Relaxed crystal structures

Tl2GeSiTe4 (I-42m), relaxed in r2SCAN+rVV10:
{"group": "I-42m", "cell": {"a": 8.417, "c": 7.097}, "sites": [["Tl", "4c", 0, 0.5, 0], ["Ge", "2a", 0, 0, 0], ["Si", "2b", 0, 0, 0.5], ["Te", "8i", 0.1714, 0.1714, 0.2846]]}

K2BeGeTe4 (I-42m), relaxed in r2SCAN+rVV10:
{"group": "I-42m", "cell": {"a": 8.483, "c": 6.74}, "sites": [["K", "4c", 0, 0.5, 0], ["Ge", "2a", 0, 0, 0], ["Be", "2b", 0, 0, 0.5], ["Te", "8i", 0.1607, 0.1607, 0.2597]]}
